Relaxed structures from a DFT study of an O vacancy holding one H in amorphous In-Ga-Zn oxide (In:Ga:Zn = 1:3:2)

They can include metastable forms and reference structures, such as a clean host or a free molecule. Learned potentials proposed many of the starting structures, and made any amorphous part.

A periodic cell (Ga36HIn12O95Zn24, charge +1), relaxed in r2SCAN:
168
Lattice="12.8171 0 0 0 12.8171 0 0 0 12.8171" pbc="T T T"
O 12.758 0.425 0.051
Ga 3.279 10.338 0.162
O 12.411 10.741 0.448
O 2.915 12.132 0.417
O 4.897 9.512 0.567
Ga 0.049 5.067 0.729
Ga 2.913 5.076 0.655
O 11.568 6.349 0.661
O 6.245 7.108 0.736
O 6.163 12.239 0.818
Ga 9.75 0.59 0.926
Zn 4.381 7.649 0.862
O 12.647 3.203 1.056
In 0.297 8.898 1.149
Ga 4.367 2.766 1.156
Ga 9.363 9.062 1.161
O 4.484 4.604 1.486
Zn 6.283 10.373 1.519
Zn 7.926 3.497 1.648
O 8.902 7.315 1.593
O 2.342 9.668 1.629
O 8.356 1.433 1.678
Ga 12.498 12.151 1.668
O 1.51 5.357 1.786
Ga 6.684 0.751 1.915
O 11.02 8.929 1.975
O 8.138 10.12 2.032
Zn 2.678 0.2 2.118
O 6.126 2.559 2.179
Ga 7.221 7.065 2.27
O 10.795 12.69 2.291
O 3.549 1.83 2.534
In 10.737 6.725 2.536
O 0.757 0.593 2.608
O 3.826 7.077 2.589
Ga 0.224 2.367 2.692
O 9.136 4.667 2.812
O 0.487 7.868 2.911
O 6.593 5.462 3.019
O 11.893 5.041 3.055
O 4.978 10.693 3.054
Ga 3.186 10.304 3.217
O 12.777 10.934 3.204
Ga 4.658 5.562 3.292
O 11.271 2.283 3.381
Ga 2.244 7.557 3.42
O 6.233 0.442 3.739
Ga 10.61 3.949 3.706
Zn 0.871 5.058 3.728
H 3.68 4.349 3.828
O 7.203 8.169 3.771
Ga 8.232 9.699 3.863
O 2.644 11.996 3.881
Ga 10.905 0.584 4.026
Ga 6.246 2.28 4.045
In 11.515 9.424 3.993
O 1.192 3.114 4.051
Ga 7.891 4.89 4.245
O 7.839 3.039 4.45
O 10.461 7.582 4.375
O 2.693 9.057 4.429
Ga 0.834 11.959 4.444
In 3.166 2.621 4.49
Ga 5.664 11.624 4.464
O 2.184 6.144 4.575
O 9.755 10.398 4.635
O 7.243 10.846 4.917
O 12.35 0.263 5.149
O 4.945 6.284 5.064
O 9.531 0.599 5.215
O 5.191 3.08 5.264
Zn 6.473 7.435 5.418
O 10.132 4.138 5.466
O 7.658 5.83 5.757
O 12.784 5.718 5.87
Zn 11.551 7.237 5.878
O 12.387 9.071 5.914
Zn 1.553 9.191 5.972
O 4.815 11.322 6.046
O 3.69 1.342 6.112
In 8.917 2.378 6.126
O 1.297 11.181 6.137
In 8.749 11.705 6.075
Ga 1.715 6.045 6.337
In 3.059 12.252 6.457
In 4.713 4.993 6.577
Zn 12.45 1.038 6.936
O 7.238 1.243 6.859
O 2.603 4.462 6.854
Ga 5.394 1.932 6.98
In 11.625 4.449 6.985
O 6.617 8.505 7.038
Zn 8.876 5.553 7.149
O 2.119 7.679 7.1
Zn 5.709 10.181 7.296
O 11.152 2.409 7.366
Zn 12.118 10.4 7.355
O 10.61 6.451 7.479
O 10.167 11.031 7.621
O 5.503 3.618 7.824
O 8.825 3.574 7.83
O 7.427 11.226 7.848
O 1.268 1.635 7.911
Ga 1.734 3.423 8.211
O 4.655 6.44 8.238
O 12.397 12.361 8.309
O 0.217 4.452 8.507
Ga 3.334 7.802 8.484
O 2.888 12.148 8.511
O 5.33 1.007 8.606
O 4.069 9.516 8.597
Ga 8.759 10.17 8.593
In 6.559 7.305 8.673
O 12.12 9.05 8.833
Ga 10.042 2.589 8.875
Zn 7.026 3.946 8.913
O 7.872 5.736 8.872
Ga 10.877 7.716 8.873
In 7.363 0.621 9.007
Ga 1.236 0.053 9.112
O 9.604 0.815 9.099
O 9.075 8.449 9.113
Ga 10.69 12.1 9.25
Zn 3.866 0.743 9.677
O 2.788 3.671 9.719
O 2.588 6.814 9.849
Zn 3.946 5.284 9.909
Ga 3.302 10.741 9.872
Zn 9.399 5.518 10.083
O 9.128 11.184 10.075
O 7.587 2.546 10.152
O 11.183 6.493 10.225
O 10.326 3.787 10.256
Zn 12.377 4.724 10.33
Zn 0.18 9.785 10.428
O 1.492 11.25 10.368
O 2.142 1.049 10.59
O 11.672 11.331 10.628
O 6.335 7.702 10.658
O 5.595 4.75 10.765
O 4.433 11.993 10.793
O 0.124 2.865 11.039
O 7.054 0.06 11.064
Zn 8.299 8.46 11.065
Ga 1.98 2.861 11.174
O 3.435 9.525 11.307
Ga 1.713 7.019 11.448
Zn 6.179 3.023 11.469
Zn 5.429 9.177 11.491
Zn 8.991 2.949 11.558
O 8.785 6.613 11.57
Ga 8.093 11.485 11.566
O 0.76 5.411 11.793
O 0.614 8.451 11.881
O 7.261 9.917 11.876
Ga 5.441 0.024 12.033
In 6.832 5.924 11.98
Zn 10.693 7.126 12.015
Zn 1.472 12.495 11.953
O 10.046 9.109 12.226
Ga 10.923 10.797 12.159
O 5.129 1.8 12.504
O 10.297 1.886 12.538
Ga 12.128 2.086 12.46
O 3.182 6.633 12.533
O 7.659 3.967 12.617
O 2.827 3.33 12.736
O 9.495 11.849 12.763

A periodic cell (Ga36HIn12O95Zn24, charge +1), relaxed in HSE06:
168
Lattice="12.8171 0 0 0 12.8171 0 0 0 12.8171" pbc="T T T"
O 12.753 0.424 0.05
Ga 3.297 10.342 0.162
O 2.907 12.123 0.409
O 12.388 10.75 0.46
O 4.904 9.498 0.562
Ga 0.049 5.05 0.722
Ga 2.916 5.071 0.667
O 11.523 6.273 0.659
O 6.266 7.095 0.747
O 6.157 12.25 0.807
Ga 9.745 0.585 0.925
Zn 4.4 7.636 0.88
Ga 4.368 2.762 1.149
O 12.639 3.193 1.07
In 0.323 8.941 1.158
Ga 9.378 9.043 1.179
O 4.473 4.588 1.506
Zn 6.283 10.383 1.506
Zn 7.936 3.479 1.632
O 8.93 7.304 1.632
O 2.357 9.679 1.625
O 8.348 1.417 1.672
Ga 12.483 12.16 1.67
O 1.503 5.328 1.781
Ga 6.676 0.749 1.914
O 11.041 8.925 1.978
O 8.142 10.102 2.023
Zn 2.67 0.194 2.107
O 6.13 2.553 2.18
Ga 7.241 7.054 2.28
O 10.789 12.706 2.297
O 3.559 1.816 2.519
In 10.796 6.74 2.542
O 0.75 0.588 2.601
O 3.827 7.055 2.599
Ga 0.222 2.358 2.699
O 9.129 4.622 2.814
O 0.509 7.849 2.863
O 6.595 5.462 3.027
O 11.896 5.043 3.089
O 4.981 10.69 3.052
Ga 3.194 10.299 3.216
O 12.761 10.936 3.211
Ga 4.664 5.548 3.304
O 11.282 2.284 3.401
Ga 2.246 7.544 3.417
O 6.224 0.441 3.731
Ga 10.611 3.948 3.709
Zn 0.895 5.031 3.719
O 7.194 8.173 3.766
H 3.663 4.343 3.851
Ga 8.213 9.701 3.854
O 2.638 11.985 3.853
Ga 10.911 0.59 4.038
Ga 6.248 2.276 4.04
O 1.217 3.092 4.04
In 11.498 9.441 3.998
Ga 7.893 4.872 4.236
O 10.498 7.591 4.366
O 2.686 9.049 4.412
Ga 0.841 11.956 4.438
In 3.181 2.589 4.463
O 7.827 3.031 4.476
Ga 5.662 11.625 4.457
O 2.17 6.148 4.585
O 9.737 10.38 4.636
O 7.249 10.868 4.899
O 12.361 0.261 5.145
O 4.96 6.245 5.077
O 9.544 0.591 5.238
O 5.18 3.059 5.252
Zn 6.484 7.413 5.413
O 10.143 4.115 5.47
O 7.711 5.852 5.718
O 12.778 5.721 5.895
Zn 11.56 7.248 5.886
O 12.391 9.091 5.902
Zn 1.56 9.201 5.965
O 4.813 11.307 6.032
O 3.693 1.326 6.094
In 8.921 2.375 6.128
O 1.33 11.196 6.122
In 8.76 11.689 6.067
Ga 1.701 6.058 6.342
In 3.077 12.248 6.467
In 4.663 4.99 6.591
Zn 12.455 1.039 6.939
O 7.244 1.266 6.88
O 2.582 4.486 6.885
Ga 5.394 1.939 6.971
In 11.619 4.452 6.984
Zn 8.881 5.569 7.139
O 2.111 7.686 7.104
O 6.587 8.469 7.051
Zn 5.722 10.167 7.279
O 11.163 2.418 7.373
Zn 12.1 10.381 7.368
O 10.616 6.457 7.486
O 10.176 11.039 7.621
O 5.508 3.628 7.798
O 8.843 3.578 7.82
O 7.449 11.196 7.807
O 1.27 1.647 7.915
Ga 1.714 3.433 8.225
O 4.624 6.438 8.245
O 12.398 12.374 8.325
O 0.191 4.443 8.513
Ga 3.314 7.812 8.493
O 2.884 12.159 8.509
O 5.332 1.024 8.599
O 4.048 9.522 8.602
Ga 8.774 10.176 8.587
In 6.52 7.279 8.679
O 12.136 9.032 8.834
Ga 10.053 2.594 8.871
Zn 7.049 3.938 8.867
O 7.863 5.743 8.852
Ga 10.882 7.716 8.884
In 7.362 0.665 9.01
Ga 1.237 0.064 9.109
O 9.605 0.827 9.106
O 9.101 8.466 9.117
Ga 10.691 12.109 9.253
Zn 3.863 0.744 9.666
O 2.766 3.685 9.728
Zn 3.923 5.298 9.929
O 2.581 6.843 9.872
Ga 3.3 10.755 9.874
O 7.578 2.562 10.143
Zn 9.389 5.527 10.072
O 9.124 11.201 10.059
O 11.167 6.496 10.235
O 10.311 3.788 10.252
Zn 12.371 4.735 10.336
Zn 0.186 9.786 10.432
O 1.492 11.26 10.359
O 2.13 1.061 10.583
O 6.337 7.706 10.648
O 11.653 11.305 10.626
O 5.573 4.781 10.795
O 4.43 12.014 10.792
O 7.056 0.065 11.045
O 0.12 2.879 11.068
Zn 8.296 8.465 11.051
Ga 1.972 2.866 11.18
O 3.448 9.55 11.307
Zn 6.179 3.053 11.463
Ga 1.713 7.026 11.473
Zn 5.433 9.189 11.477
Ga 8.096 11.494 11.548
Zn 8.994 2.955 11.555
O 8.765 6.613 11.563
O 0.755 5.426 11.8
O 7.257 9.934 11.841
O 0.627 8.463 11.906
Zn 1.475 12.504 11.946
Ga 5.452 0.041 12.02
In 6.829 5.933 11.982
Zn 10.663 7.101 12.034
O 10.036 9.104 12.243
Ga 10.91 10.789 12.163
O 5.137 1.811 12.496
O 10.294 1.883 12.547
Ga 12.122 2.083 12.473
O 7.663 3.975 12.609
O 3.178 6.629 12.553
O 2.83 3.334 12.733
O 9.49 11.854 12.752
